Relaxed point defects in YIn2B3O9 (P-3c1)

Each is one defect in a periodic cell, named by the atoms that it adds and removes. Nearby atoms may have rearranged, and its site needn't be the most stable one. Unless it was free, the lattice is the bulk crystal's, which may come from another functional.

One O vacancy (B24In16O71Y8), relaxed in HSE06:
119
Lattice="-9.7434 0 0 4.8717 -8.438 0 0 0 15.9579" pbc="T T T"
Y -0.004 -8.432 0.009
Y -7.28 -4.167 0.028
O -1.787 -8.212 1.411
O 3.109 -8.226 1.421
O -3.8 -6.965 1.403
B -2.426 -6.999 1.424
O 1.079 -6.984 1.401
B 2.45 -7.02 1.435
O 3.169 -5.85 1.407
O -1.704 -5.835 1.392
O -4.255 -3.981 1.385
O 0.657 -4.018 1.406
O -1.361 -2.759 1.413
B 0.014 -2.807 1.429
O -4.135 -1.614 1.419
O 0.738 -1.642 1.375
B -4.896 -2.76 1.46
O -6.264 -2.693 1.46
In -4.854 -5.586 2.686
In 0.017 -5.624 2.703
In -2.408 -1.4 2.709
In -7.393 -1.283 2.806
O -5.415 -7.26 3.997
O -0.668 -7.253 3.971
O -3.109 -5.412 3.966
O 1.779 -5.415 3.987
B -7.285 -4.216 3.992
O -5.911 -4.22 3.995
B -2.413 -4.226 3.986
O -1.039 -4.222 3.984
O -7.981 -3.029 4.013
O -3.093 -3.027 3.992
O -5.539 -1.188 4.008
O -0.543 -1.182 3.981
B -9.626 -0.002 3.989
B -4.847 -0.002 3.989
O -3.465 -0.002 3.989
In -2.521 -7.159 5.172
In 2.464 -7.042 5.269
In 0.017 -2.855 5.292
In -4.855 -2.818 5.275
O -1.392 -5.749 6.519
B -0.024 -5.682 6.519
B -4.858 -5.635 6.549
B -2.422 -1.421 6.543
O -4.134 -6.799 6.604
O 0.737 -6.827 6.559
O -6.232 -5.683 6.566
O 0.616 -4.461 6.593
O -4.214 -4.424 6.572
O -6.575 -2.607 6.587
O -1.703 -2.592 6.572
O -8.671 -1.477 6.576
O -3.793 -1.457 6.578
B -7.298 -1.442 6.555
O -6.659 -0.23 6.568
O -1.762 -0.216 6.558
Y -2.408 -4.275 7.951
Y 2.428 -4.25 7.982
Y -9.731 -0.012 7.984
Y -4.876 -0.01 7.97
O -3.068 -8.258 9.377
O 1.795 -8.262 9.367
B 2.44 -7.051 9.409
B -2.428 -7.043 9.41
O -1.056 -6.988 9.373
O 3.812 -7.001 9.377
O -3.158 -5.881 9.382
O 1.713 -5.886 9.384
O -5.519 -4.04 9.372
O -0.639 -4.035 9.376
B -4.858 -2.834 9.397
O -3.486 -2.8 9.36
B 0.007 -2.824 9.408
O 1.38 -2.779 9.374
O -5.579 -1.663 9.378
O -0.715 -1.657 9.38
In -4.869 -5.632 10.686
In 0.005 -5.631 10.69
In -7.296 -1.416 10.685
In -2.434 -1.422 10.676
O -4.179 -7.249 11.97
O 0.695 -7.249 11.971
O -6.616 -5.411 11.97
O -1.744 -5.412 11.967
B -7.304 -4.221 11.97
O -3.807 -4.222 11.967
B -2.432 -4.221 11.966
O 1.064 -4.22 11.969
O -6.615 -3.03 11.97
O -1.744 -3.031 11.967
O -9.051 -1.193 11.967
O -4.176 -1.193 11.966
O -6.239 -0.002 11.968
B -4.864 -0.002 11.968
O -1.374 -0.002 11.968
B 0.002 -0.002 11.968
In -4.866 -2.811 13.246
In -2.424 -7.025 13.251
In 2.438 -7.02 13.26
In 0.003 -2.81 13.251
B -4.864 -5.618 14.528
B 0.013 -5.608 14.54
B -7.3 -1.399 14.526
B -2.432 -1.39 14.528
O -5.587 -6.785 14.557
O -0.707 -6.779 14.559
O -3.491 -5.663 14.562
O 1.386 -5.642 14.576
O -5.51 -4.407 14.561
O -0.648 -4.402 14.565
O -8.03 -2.561 14.554
O -3.159 -2.555 14.553
O -5.928 -1.453 14.563
O -1.06 -1.441 14.56
O -7.939 -0.184 14.56
O -3.077 -0.18 14.569
Y -4.86 -8.429 15.953
Y -2.444 -4.192 15.955
